Relaxed structures from a DFT study of the etch step (*O)2Si(OH)2 + HCl(g) → (*O)2SiCl(OH) + H2O(g) (HCl replacing OH) on α-quartz SiO2(0001) with 9.7 geminal silanols per nm²

They can include metastable forms and reference structures, such as a clean host or a free molecule. Learned potentials proposed many of the starting structures, and made any amorphous part.

A slab (ClH29O84Si35), relaxed in r2SCAN+rVV10 with the first 56 atoms held:
149
Lattice="12.8783 0 0 -6.4392 11.153 0 0 0 25" pbc="T T F"
O 4.898 0.035 6
H 0.004 0.703 6.009
O 0.299 1.628 6
H 8.283 2.296 6.009
O 8.578 3.221 6
H 3.683 3.89 6.009
O 3.978 4.815 6
H -0.916 5.483 6.009
O -0.621 6.408 6
H 7.363 7.076 6.009
O 7.658 8.001 6
H 2.764 8.669 6.009
O 3.058 9.595 6
H -1.836 10.263 6.009
H 6.634 0.006 6.192
H 2.035 1.599 6.192
H 10.314 3.192 6.192
H 5.714 4.786 6.192
H 1.115 6.379 6.192
H -3.484 7.972 6.192
H 4.794 9.565 6.192
O 7.541 0.274 6.441
O 2.942 1.867 6.441
O -1.658 3.46 6.441
O 6.621 5.053 6.441
O 2.022 6.647 6.441
O -2.578 8.24 6.441
O 5.701 9.833 6.441
Si 4.106 0.968 7.098
Si -0.493 2.562 7.098
Si 7.786 4.155 7.098
Si 3.187 5.748 7.098
Si -1.413 7.341 7.098
Si 6.866 8.935 7.098
Si 2.267 10.528 7.098
O 9.677 0.513 7.697
O 5.077 2.107 7.697
O 0.478 3.7 7.697
O 8.757 5.293 7.697
O 4.157 6.887 7.697
O -0.442 8.48 7.697
O -5.042 10.073 7.697
O -0.869 1.538 8.291
O 7.41 3.131 8.291
O 2.81 4.724 8.291
O -1.789 6.317 8.291
O 6.49 7.911 8.291
O 1.891 9.504 8.291
O -2.709 11.097 8.291
Si 10.744 0.739 8.89
Si 6.144 2.333 8.89
Si 1.545 3.926 8.89
Si -3.054 5.519 8.89
Si 5.225 7.113 8.89
Si 0.625 8.706 8.89
Si -3.974 10.299 8.89
O 6.61 0.912 9.488
O 2.018 2.505 9.481
O 10.295 4.098 9.482
O 5.697 5.693 9.486
O 1.103 7.288 9.485
O -3.5 8.879 9.484
O 4.776 10.472 9.483
O 10.064 1.574 10.095
O 5.468 3.169 10.095
O 0.869 4.762 10.095
O 9.146 6.353 10.095
O 4.545 7.947 10.095
O -0.053 9.541 10.096
O -4.652 11.134 10.095
Si 1.75 1.476 10.696
Si 10.024 3.069 10.697
Si 5.428 4.662 10.701
Si 0.834 6.256 10.7
Si -3.771 7.847 10.697
Si 4.506 9.441 10.697
Si -0.092 11.034 10.704
O 4.898 0.084 11.392
O 0.299 1.685 11.374
O 8.576 3.281 11.378
O 3.977 4.868 11.379
O -0.621 6.467 11.369
O 7.652 8.054 11.367
O 3.055 9.648 11.374
O 7.495 0.122 11.817
O 2.895 1.716 11.812
O -1.71 3.306 11.815
O 6.571 4.9 11.82
O 1.974 6.489 11.822
O -2.631 8.083 11.819
O 5.65 9.68 11.814
Si 4.186 1.034 12.491
Si -0.41 2.63 12.479
Si 7.869 4.222 12.489
Si 3.272 5.808 12.492
Si -1.329 7.405 12.481
Si 6.945 8.992 12.477
Si 2.352 10.591 12.485
O 9.867 0.529 12.989
O 5.256 2.125 13
O 0.655 3.729 12.98
O 8.934 5.32 12.996
O 4.343 6.898 13.001
O -0.263 8.505 12.984
O -4.86 10.091 12.975
O 3.714 0.22 13.807
O -0.852 1.8 13.795
O 7.421 3.39 13.8
O 2.819 4.973 13.801
O -1.769 6.568 13.791
O 6.502 8.168 13.792
O 1.899 9.765 13.797
Si 10.78 0.887 14.28
Si 6.175 2.483 14.289
Si 1.561 4.079 14.28
Si -3.021 5.669 14.284
Si 5.252 7.271 14.295
Si 0.647 8.859 14.279
Si -3.95 10.426 14.272
O 6.918 1.232 14.995
O 2.294 2.814 14.982
O -2.28 4.411 14.982
O 5.987 6.026 15.018
O 1.386 7.607 14.986
O -3.176 9.189 14.97
O 5.106 10.795 14.977
H 6.509 0.364 15.187
H 1.859 1.975 15.211
H 10.185 3.549 15.185
H 5.578 5.159 15.205
H 0.974 6.744 15.187
H -3.586 8.332 15.208
H 4.705 9.929 15.197
H -5.879 11.119 15.181
O 1.521 0.087 15.326
H 8.901 1.577 15.289
O 9.855 1.771 15.297
H 4.301 3.182 15.296
O 5.253 3.378 15.302
H -0.316 4.775 15.283
O 0.638 4.968 15.293
H 8.007 6.4 15.344
O 8.962 6.575 15.306
H 3.366 7.991 15.266
O 4.32 8.185 15.28
H -1.23 9.558 15.28
O -0.276 9.758 15.286
H -5.199 9.913 16.904
Cl 7.215 8.83 17.431

A slab (ClH27O83Si35), relaxed in r2SCAN+rVV10 with the first 56 atoms held:
146
Lattice="12.8783 0 0 -6.4392 11.153 0 0 0 25" pbc="T T F"
O 4.898 0.035 6
H 0.004 0.703 6.009
O 0.299 1.628 6
H 8.283 2.296 6.009
O 8.578 3.221 6
H 3.683 3.89 6.009
O 3.978 4.815 6
H -0.916 5.483 6.009
O -0.621 6.408 6
H 7.363 7.076 6.009
O 7.658 8.001 6
H 2.764 8.669 6.009
O 3.058 9.595 6
H -1.836 10.263 6.009
H 6.634 0.006 6.192
H 2.035 1.599 6.192
H 10.314 3.192 6.192
H 5.714 4.786 6.192
H 1.115 6.379 6.192
H -3.484 7.972 6.192
H 4.794 9.565 6.192
O 7.541 0.274 6.441
O 2.942 1.867 6.441
O -1.658 3.46 6.441
O 6.621 5.053 6.441
O 2.022 6.647 6.441
O -2.578 8.24 6.441
O 5.701 9.833 6.441
Si 4.106 0.968 7.098
Si -0.493 2.562 7.098
Si 7.786 4.155 7.098
Si 3.187 5.748 7.098
Si -1.413 7.341 7.098
Si 6.866 8.935 7.098
Si 2.267 10.528 7.098
O 9.677 0.513 7.697
O 5.077 2.107 7.697
O 0.478 3.7 7.697
O 8.757 5.293 7.697
O 4.157 6.887 7.697
O -0.442 8.48 7.697
O -5.042 10.073 7.697
O -0.869 1.538 8.291
O 7.41 3.131 8.291
O 2.81 4.724 8.291
O -1.789 6.317 8.291
O 6.49 7.911 8.291
O 1.891 9.504 8.291
O -2.709 11.097 8.291
Si 10.744 0.739 8.89
Si 6.144 2.333 8.89
Si 1.545 3.926 8.89
Si -3.054 5.519 8.89
Si 5.225 7.113 8.89
Si 0.625 8.706 8.89
Si -3.974 10.299 8.89
O 6.606 0.912 9.494
O 2.027 2.509 9.485
O 10.295 4.097 9.48
O 5.702 5.691 9.474
O 1.076 7.281 9.488
O -3.494 8.883 9.489
O 4.786 10.469 9.473
O 10.068 1.57 10.097
O 5.469 3.169 10.097
O 0.864 4.761 10.097
O 9.151 6.359 10.096
O 4.543 7.943 10.093
O -0.052 9.539 10.098
O -4.649 11.136 10.095
Si 1.753 1.477 10.697
Si 10.033 3.067 10.697
Si 5.439 4.667 10.693
Si 0.821 6.254 10.709
Si -3.758 7.851 10.705
Si 4.504 9.441 10.685
Si -0.098 11.03 10.706
O 3.045 9.659 11.339
O 4.889 0.07 11.394
O 0.302 1.685 11.369
O 8.579 3.266 11.371
O 3.99 4.881 11.373
O -0.612 6.456 11.43
O 7.667 8.072 11.376
O 7.479 0.112 11.83
O 2.896 1.709 11.822
O -1.693 3.308 11.803
O 6.589 4.912 11.8
O 1.983 6.507 11.804
O -2.618 8.085 11.826
O 5.637 9.671 11.814
Si 4.186 1.022 12.493
Si -0.403 2.626 12.482
Si 7.881 4.224 12.473
Si 3.282 5.834 12.472
Si -1.347 7.388 12.534
Si 6.935 8.993 12.481
Si 2.35 10.582 12.468
O 9.855 0.524 12.978
O 5.265 2.093 13.016
O 0.684 3.703 12.989
O 8.97 5.303 12.968
O 4.343 6.936 12.975
O -4.899 10.123 12.983
O -0.295 8.494 13.066
O 3.699 0.196 13.81
O -0.855 1.77 13.775
O 7.415 3.402 13.782
O 2.832 5.011 13.786
O -1.834 6.58 13.843
O 6.505 8.162 13.792
O 1.932 9.722 13.769
Si 10.777 0.867 14.266
Si 6.188 2.486 14.294
Si 1.585 4.108 14.276
Si -2.987 5.527 14.295
Si 5.256 7.258 14.279
Si 0.69 8.842 14.305
Si -4.073 10.579 14.286
O -2.069 4.272 14.777
O 6.965 1.26 15.007
O 2.338 2.885 15.022
O 5.975 5.99 14.969
O 1.41 7.586 15.018
O 5.102 10.77 14.959
H 10.387 3.468 15.137
H 0.487 0.137 15.242
O 1.436 0.376 15.218
H 6.586 0.381 15.208
H 1.888 2.04 15.221
H -0.317 4.787 15.206
H 5.56 5.128 15.171
H 1 6.709 15.181
H 4.701 9.904 15.177
H 8.912 1.595 15.287
O 9.875 1.739 15.308
H 4.293 3.18 15.281
O 5.249 3.367 15.3
O 0.637 5.005 15.258
H 3.393 7.957 15.309
O 4.345 8.159 15.298
O -0.137 9.802 15.347
H 8.006 6.124 15.351
Cl -3.428 9.009 15.412
O 8.952 5.995 15.515
H -1.067 9.584 15.493

A slab (ClH27O83Si35), relaxed in r2SCAN+rVV10 with the first 56 atoms held:
146
Lattice="12.8783 0 0 -6.4392 11.153 0 0 0 25" pbc="T T F"
O 4.898 0.035 6
H 0.004 0.703 6.009
O 0.299 1.628 6
H 8.283 2.296 6.009
O 8.578 3.221 6
H 3.683 3.89 6.009
O 3.978 4.815 6
H -0.916 5.483 6.009
O -0.621 6.408 6
H 7.363 7.076 6.009
O 7.658 8.001 6
H 2.764 8.669 6.009
O 3.058 9.595 6
H -1.836 10.263 6.009
H 6.634 0.006 6.192
H 2.035 1.599 6.192
H 10.314 3.192 6.192
H 5.714 4.786 6.192
H 1.115 6.379 6.192
H -3.484 7.972 6.192
H 4.794 9.565 6.192
O 7.541 0.274 6.441
O 2.942 1.867 6.441
O -1.658 3.46 6.441
O 6.621 5.053 6.441
O 2.022 6.647 6.441
O -2.578 8.24 6.441
O 5.701 9.833 6.441
Si 4.106 0.968 7.098
Si -0.493 2.562 7.098
Si 7.786 4.155 7.098
Si 3.187 5.748 7.098
Si -1.413 7.341 7.098
Si 6.866 8.935 7.098
Si 2.267 10.528 7.098
O 9.677 0.513 7.697
O 5.077 2.107 7.697
O 0.478 3.7 7.697
O 8.757 5.293 7.697
O 4.157 6.887 7.697
O -0.442 8.48 7.697
O -5.042 10.073 7.697
O -0.869 1.538 8.291
O 7.41 3.131 8.291
O 2.81 4.724 8.291
O -1.789 6.317 8.291
O 6.49 7.911 8.291
O 1.891 9.504 8.291
O -2.709 11.097 8.291
Si 10.744 0.739 8.89
Si 6.144 2.333 8.89
Si 1.545 3.926 8.89
Si -3.054 5.519 8.89
Si 5.225 7.113 8.89
Si 0.625 8.706 8.89
Si -3.974 10.299 8.89
O 6.599 0.904 9.476
O 2.02 2.508 9.491
O 10.308 4.107 9.496
O 5.702 5.694 9.484
O 1.113 7.287 9.471
O -3.512 8.88 9.494
O 4.789 10.474 9.478
O 10.066 1.574 10.09
O 5.466 3.168 10.096
O 0.88 4.764 10.1
O 9.135 6.357 10.091
O 4.55 7.951 10.097
O -0.074 9.53 10.089
O -4.649 11.135 10.098
Si 1.741 1.475 10.702
Si 10.025 3.064 10.699
Si 5.433 4.664 10.699
Si 0.847 6.263 10.691
Si -3.778 7.847 10.708
Si 4.511 9.449 10.696
Si -0.124 11.025 10.686
O 8.561 3.267 11.344
O 4.86 0.083 11.36
O 0.285 1.68 11.368
O 3.985 4.886 11.379
O -0.608 6.475 11.355
O 7.664 8.067 11.418
O 3.057 9.68 11.356
O 7.445 0.107 11.81
O 2.869 1.704 11.841
O -1.724 3.283 11.839
O 6.578 4.891 11.817
O 1.99 6.518 11.806
O -2.626 8.075 11.819
O 5.654 9.689 11.816
Si 4.171 1.015 12.486
Si -0.427 2.591 12.498
Si 7.869 4.192 12.475
Si 3.283 5.836 12.485
Si -1.319 7.399 12.474
Si 6.922 8.995 12.519
Si 2.324 10.607 12.462
O 9.767 0.623 12.937
O 5.241 2.093 13.015
O 0.634 3.686 13.02
O 8.963 5.264 12.979
O 4.358 6.913 13.016
O -0.271 8.507 12.988
O -4.896 10.106 13.054
O 3.733 0.16 13.799
O -0.871 1.715 13.788
O 7.435 3.33 13.769
O 2.803 4.988 13.774
O -1.744 6.527 13.766
O 6.473 8.183 13.834
O 1.902 9.757 13.764
Si 10.69 0.885 14.239
Si 6.19 2.439 14.286
Si 1.561 4.098 14.282
Si -2.989 5.621 14.258
Si 5.31 7.155 14.319
Si 0.671 8.846 14.267
Si -3.853 10.29 14.267
O 6.216 5.891 14.801
O -3.064 9.006 14.821
O 4.646 10.596 14.838
O 6.931 1.192 14.996
O 2.349 2.865 14.996
O -2.243 4.385 14.982
O 1.399 7.584 14.958
H 5.796 5.078 15.143
H -3.492 8.153 15.079
H 6.53 0.319 15.188
H 10.224 3.513 15.172
H 8.006 6.337 15.215
H 0.975 6.736 15.184
H 8.905 1.62 15.347
O 9.854 1.833 15.282
H 4.341 3.21 15.298
O 5.303 3.347 15.317
H -0.329 4.771 15.267
O 0.628 4.956 15.31
O 8.966 6.523 15.267
H -1.184 9.507 15.297
O -0.24 9.738 15.298
H 1.876 2.124 15.394
H 3.497 7.899 15.387
H 5.315 10.48 15.514
O 4.423 7.679 15.556
Cl -4.909 11.087 15.863

A slab (ClH29O84Si35), relaxed in r2SCAN+rVV10 with the first 56 atoms held:
149
Lattice="12.8783 0 0 -6.4392 11.153 0 0 0 25" pbc="T T F"
O 4.898 0.035 6
H 0.004 0.703 6.009
O 0.299 1.628 6
H 8.283 2.296 6.009
O 8.578 3.221 6
H 3.683 3.89 6.009
O 3.978 4.815 6
H -0.916 5.483 6.009
O -0.621 6.408 6
H 7.363 7.076 6.009
O 7.658 8.001 6
H 2.764 8.669 6.009
O 3.058 9.595 6
H -1.836 10.263 6.009
H 6.634 0.006 6.192
H 2.035 1.599 6.192
H 10.314 3.192 6.192
H 5.714 4.786 6.192
H 1.115 6.379 6.192
H -3.484 7.972 6.192
H 4.794 9.565 6.192
O 7.541 0.274 6.441
O 2.942 1.867 6.441
O -1.658 3.46 6.441
O 6.621 5.053 6.441
O 2.022 6.647 6.441
O -2.578 8.24 6.441
O 5.701 9.833 6.441
Si 4.106 0.968 7.098
Si -0.493 2.562 7.098
Si 7.786 4.155 7.098
Si 3.187 5.748 7.098
Si -1.413 7.341 7.098
Si 6.866 8.935 7.098
Si 2.267 10.528 7.098
O 9.677 0.513 7.697
O 5.077 2.107 7.697
O 0.478 3.7 7.697
O 8.757 5.293 7.697
O 4.157 6.887 7.697
O -0.442 8.48 7.697
O -5.042 10.073 7.697
O -0.869 1.538 8.291
O 7.41 3.131 8.291
O 2.81 4.724 8.291
O -1.789 6.317 8.291
O 6.49 7.911 8.291
O 1.891 9.504 8.291
O -2.709 11.097 8.291
Si 10.744 0.739 8.89
Si 6.144 2.333 8.89
Si 1.545 3.926 8.89
Si -3.054 5.519 8.89
Si 5.225 7.113 8.89
Si 0.625 8.706 8.89
Si -3.974 10.299 8.89
O 6.604 0.911 9.494
O 2.024 2.518 9.51
O 10.289 4.095 9.481
O 5.695 5.691 9.477
O 1.093 7.285 9.482
O -3.494 8.885 9.493
O 4.801 10.468 9.456
O 10.069 1.565 10.099
O 5.463 3.166 10.094
O 0.856 4.771 10.09
O 9.16 6.361 10.1
O 4.534 7.941 10.087
O -0.052 9.537 10.099
O -4.657 11.138 10.089
Si 1.748 1.472 10.713
Si 10.022 3.063 10.695
Si 5.424 4.662 10.692
Si 0.827 6.263 10.704
Si -3.761 7.854 10.708
Si 4.495 9.443 10.664
Si -0.106 11.03 10.707
O 3.03 9.687 11.287
O 4.879 0.064 11.385
O 0.29 1.681 11.378
O 8.562 3.253 11.359
O 3.976 4.866 11.375
O -0.603 6.503 11.418
O 7.655 8.061 11.369
O 7.466 0.118 11.836
O -1.713 3.309 11.812
O 6.573 4.904 11.801
O 1.983 6.503 11.808
O -2.627 8.1 11.839
O 5.611 9.661 11.81
O 2.88 1.677 11.852
Si 2.354 10.59 12.443
Si 4.169 0.973 12.52
Si -0.418 2.625 12.484
Si 7.863 4.205 12.464
Si 3.272 5.815 12.48
Si -1.33 7.431 12.53
Si 6.918 8.994 12.465
O 9.855 0.534 12.957
O 5.241 2.054 13.047
O 0.656 3.717 12.987
O 8.955 5.283 12.952
O 4.343 6.907 12.984
O -4.926 10.126 12.958
O -0.291 8.529 13.094
O 1.973 9.692 13.725
O 3.705 0.108 13.812
O -0.881 1.804 13.796
O 7.396 3.393 13.777
O 2.814 4.993 13.792
O -1.811 6.582 13.819
O 6.497 8.166 13.787
Si 10.743 0.896 14.267
Si 6.174 2.473 14.305
Si 1.569 4.081 14.278
Si -3.056 5.656 14.27
Si 5.252 7.257 14.281
Si 0.731 8.847 14.317
Si -4.06 10.465 14.279
O 6.964 1.27 15.037
O 2.315 2.843 14.998
O -2.326 4.421 15.012
O 5.999 6 14.976
O 1.425 7.564 15.01
H -3.913 8.229 15.029
O 5.044 10.801 14.984
O -3.564 9.151 15.092
O 1.503 0.298 15.243
H 6.617 0.373 15.239
H 1.898 1.973 15.177
H 10.151 3.544 15.181
H 5.588 5.134 15.176
H 7.893 6.299 15.233
O 8.838 6.55 15.227
H 1.007 6.693 15.171
H 4.639 9.934 15.179
H 0.553 0.09 15.3
H 8.853 1.597 15.262
O 9.811 1.792 15.263
H 4.293 3.19 15.294
O 5.248 3.384 15.3
H -0.312 4.79 15.289
O 0.642 4.983 15.282
H 3.387 7.931 15.314
O 4.337 8.144 15.302
O 0.013 9.84 15.391
H -0.525 9.473 16.118
H -2.739 9.008 16.477
Cl -1.953 8.78 17.532

A slab (ClH29O84Si35), relaxed in r2SCAN+rVV10 with the first 56 atoms held:
149
Lattice="12.8783 0 0 -6.4392 11.153 0 0 0 25" pbc="T T F"
O 4.898 0.035 6
H 0.004 0.703 6.009
O 0.299 1.628 6
H 8.283 2.296 6.009
O 8.578 3.221 6
H 3.683 3.89 6.009
O 3.978 4.815 6
H -0.916 5.483 6.009
O -0.621 6.408 6
H 7.363 7.076 6.009
O 7.658 8.001 6
H 2.764 8.669 6.009
O 3.058 9.595 6
H -1.836 10.263 6.009
H 6.634 0.006 6.192
H 2.035 1.599 6.192
H 10.314 3.192 6.192
H 5.714 4.786 6.192
H 1.115 6.379 6.192
H -3.484 7.972 6.192
H 4.794 9.565 6.192
O 7.541 0.274 6.441
O 2.942 1.867 6.441
O -1.658 3.46 6.441
O 6.621 5.053 6.441
O 2.022 6.647 6.441
O -2.578 8.24 6.441
O 5.701 9.833 6.441
Si 4.106 0.968 7.098
Si -0.493 2.562 7.098
Si 7.786 4.155 7.098
Si 3.187 5.748 7.098
Si -1.413 7.341 7.098
Si 6.866 8.935 7.098
Si 2.267 10.528 7.098
O 9.677 0.513 7.697
O 5.077 2.107 7.697
O 0.478 3.7 7.697
O 8.757 5.293 7.697
O 4.157 6.887 7.697
O -0.442 8.48 7.697
O -5.042 10.073 7.697
O -0.869 1.538 8.291
O 7.41 3.131 8.291
O 2.81 4.724 8.291
O -1.789 6.317 8.291
O 6.49 7.911 8.291
O 1.891 9.504 8.291
O -2.709 11.097 8.291
Si 10.744 0.739 8.89
Si 6.144 2.333 8.89
Si 1.545 3.926 8.89
Si -3.054 5.519 8.89
Si 5.225 7.113 8.89
Si 0.625 8.706 8.89
Si -3.974 10.299 8.89
O 6.62 0.913 9.483
O 2.021 2.508 9.486
O 10.296 4.099 9.484
O 5.696 5.693 9.486
O 1.097 7.286 9.485
O -3.501 8.88 9.486
O 4.777 10.471 9.481
O 10.063 1.572 10.094
O 5.466 3.166 10.096
O 0.865 4.762 10.094
O 9.147 6.354 10.095
O 4.542 7.946 10.093
O -0.05 9.543 10.096
O -4.65 11.136 10.096
Si 1.752 1.477 10.701
Si 10.021 3.066 10.695
Si 5.425 4.661 10.699
Si 0.828 6.256 10.7
Si -3.771 7.848 10.699
Si 4.5 9.44 10.694
Si -0.087 11.038 10.7
O 4.902 0.098 11.378
O 0.299 1.688 11.373
O 8.567 3.273 11.365
O 3.973 4.867 11.375
O -0.622 6.471 11.38
O 7.653 8.056 11.372
O 3.048 9.649 11.367
O 7.496 0.125 11.819
O 2.894 1.713 11.821
O -1.719 3.299 11.819
O 6.567 4.897 11.819
O 1.973 6.492 11.817
O -2.631 8.086 11.821
O 5.64 9.674 11.815
Si 4.189 1.03 12.493
Si -0.413 2.629 12.479
Si 7.866 4.213 12.48
Si 3.268 5.808 12.486
Si -1.332 7.407 12.492
Si 6.938 8.994 12.478
Si 2.352 10.59 12.484
O 9.872 0.522 12.988
O 5.251 2.119 13.021
O 0.645 3.738 12.976
O 8.94 5.307 12.979
O 4.34 6.9 12.992
O -0.27 8.505 13.005
O -4.882 10.102 12.981
O 3.728 0.181 13.788
O -0.85 1.796 13.796
O 7.425 3.384 13.793
O 2.814 4.979 13.798
O -1.784 6.569 13.798
O 6.499 8.167 13.794
O 1.904 9.759 13.794
Si 10.782 0.884 14.281
Si 6.182 2.48 14.301
Si 1.556 4.082 14.274
Si -3.032 5.659 14.277
Si 5.251 7.26 14.285
Si 0.655 8.857 14.29
Si -3.946 10.413 14.265
O 6.932 1.231 15.003
O 2.273 2.813 14.977
O -2.29 4.408 14.985
O 5.994 6.016 15
O 1.4 7.602 14.987
O -3.216 9.154 14.961
O 5.093 10.79 14.993
H 1.841 1.958 15.146
H 6.514 0.375 15.223
H 10.18 3.541 15.179
H 5.591 5.144 15.19
H 0.988 6.737 15.183
H -3.628 8.288 15.158
H 4.68 9.923 15.182
O 1.572 0.13 15.321
H 8.901 1.577 15.287
O 9.855 1.775 15.291
O 5.29 3.404 15.313
H -0.315 4.785 15.285
O 0.639 4.981 15.286
H 7.962 6.351 15.281
O 8.916 6.548 15.288
H 3.375 7.969 15.285
O 4.329 8.165 15.289
O -0.241 9.76 15.316
H -5.825 11.093 15.304
H 4.361 3.147 15.423
H -1.193 9.573 15.354
H 2.87 0.461 16.857
Cl 4.049 0.732 17.308

A slab (ClH27O83Si35), relaxed in r2SCAN+rVV10 with the first 56 atoms held:
146
Lattice="12.8783 0 0 -6.4392 11.153 0 0 0 25" pbc="T T F"
O 4.898 0.035 6
H 0.004 0.703 6.009
O 0.299 1.628 6
H 8.283 2.296 6.009
O 8.578 3.221 6
H 3.683 3.89 6.009
O 3.978 4.815 6
H -0.916 5.483 6.009
O -0.621 6.408 6
H 7.363 7.076 6.009
O 7.658 8.001 6
H 2.764 8.669 6.009
O 3.058 9.595 6
H -1.836 10.263 6.009
H 6.634 0.006 6.192
H 2.035 1.599 6.192
H 10.314 3.192 6.192
H 5.714 4.786 6.192
H 1.115 6.379 6.192
H -3.484 7.972 6.192
H 4.794 9.565 6.192
O 7.541 0.274 6.441
O 2.942 1.867 6.441
O -1.658 3.46 6.441
O 6.621 5.053 6.441
O 2.022 6.647 6.441
O -2.578 8.24 6.441
O 5.701 9.833 6.441
Si 4.106 0.968 7.098
Si -0.493 2.562 7.098
Si 7.786 4.155 7.098
Si 3.187 5.748 7.098
Si -1.413 7.341 7.098
Si 6.866 8.935 7.098
Si 2.267 10.528 7.098
O 9.677 0.513 7.697
O 5.077 2.107 7.697
O 0.478 3.7 7.697
O 8.757 5.293 7.697
O 4.157 6.887 7.697
O -0.442 8.48 7.697
O -5.042 10.073 7.697
O -0.869 1.538 8.291
O 7.41 3.131 8.291
O 2.81 4.724 8.291
O -1.789 6.317 8.291
O 6.49 7.911 8.291
O 1.891 9.504 8.291
O -2.709 11.097 8.291
Si 10.744 0.739 8.89
Si 6.144 2.333 8.89
Si 1.545 3.926 8.89
Si -3.054 5.519 8.89
Si 5.225 7.113 8.89
Si 0.625 8.706 8.89
Si -3.974 10.299 8.89
O 6.613 0.908 9.477
O 2.017 2.507 9.491
O 10.297 4.105 9.498
O 5.696 5.691 9.483
O 1.105 7.284 9.47
O -3.504 8.881 9.489
O 4.79 10.476 9.483
O 10.06 1.574 10.089
O 5.467 3.164 10.096
O 0.871 4.76 10.096
O 9.138 6.362 10.092
O 4.557 7.953 10.099
O -0.066 9.533 10.091
O -4.652 11.133 10.098
Si 1.735 1.474 10.701
Si 10.019 3.063 10.703
Si 5.425 4.659 10.696
Si 0.834 6.258 10.687
Si -3.768 7.853 10.707
Si 4.519 9.45 10.701
Si -0.111 11.029 10.687
O 4.87 0.093 11.35
O 0.28 1.678 11.367
O 8.557 3.267 11.36
O 3.967 4.861 11.363
O -0.618 6.466 11.357
O 7.677 8.087 11.418
O 3.063 9.67 11.362
O 7.455 0.101 11.818
O 2.866 1.702 11.838
O -1.727 3.286 11.836
O 6.564 4.896 11.819
O 1.978 6.508 11.8
O -2.614 8.085 11.816
O 5.659 9.693 11.825
Si 4.177 1.023 12.476
Si -0.433 2.589 12.5
Si 7.859 4.202 12.479
Si 3.27 5.816 12.466
Si -1.319 7.395 12.48
Si 6.939 9.013 12.524
Si 2.338 10.605 12.467
O 9.796 0.597 12.954
O 5.239 2.116 12.992
O 0.633 3.69 13.008
O 8.941 5.284 12.983
O 4.356 6.89 12.973
O -0.249 8.484 12.993
O -4.882 10.114 13.076
O 3.759 0.166 13.79
O -0.873 1.731 13.794
O 7.408 3.369 13.788
O 2.797 4.993 13.774
O -1.758 6.529 13.771
O 6.478 8.169 13.818
O 1.922 9.753 13.778
Si 10.716 0.869 14.27
Si 6.161 2.468 14.281
Si 1.551 4.098 14.275
Si -3.004 5.623 14.263
Si 5.247 7.232 14.289
Si 0.682 8.843 14.271
Si -3.832 10.311 14.287
O -3.029 9.014 14.804
O 6.897 1.218 14.993
O 2.335 2.871 14.997
O -2.261 4.38 14.975
O 6.028 5.982 14.96
O 1.421 7.583 14.971
O 4.873 10.714 14.963
H -3.466 8.179 15.09
H 4.448 9.86 15.148
H 6.499 0.346 15.183
H 10.213 3.502 15.158
H 5.616 5.123 15.182
H 0.99 6.73 15.179
H 8.882 1.633 15.299
O 9.834 1.83 15.268
H 4.29 3.192 15.285
O 5.247 3.37 15.295
H -0.334 4.782 15.266
O 0.622 4.974 15.293
H 8.006 6.359 15.269
O 8.965 6.528 15.285
H 3.33 7.839 15.277
O 4.282 8.05 15.318
H -1.18 9.499 15.288
O -0.234 9.729 15.298
H 1.873 2.108 15.372
Cl -4.832 11.107 15.89
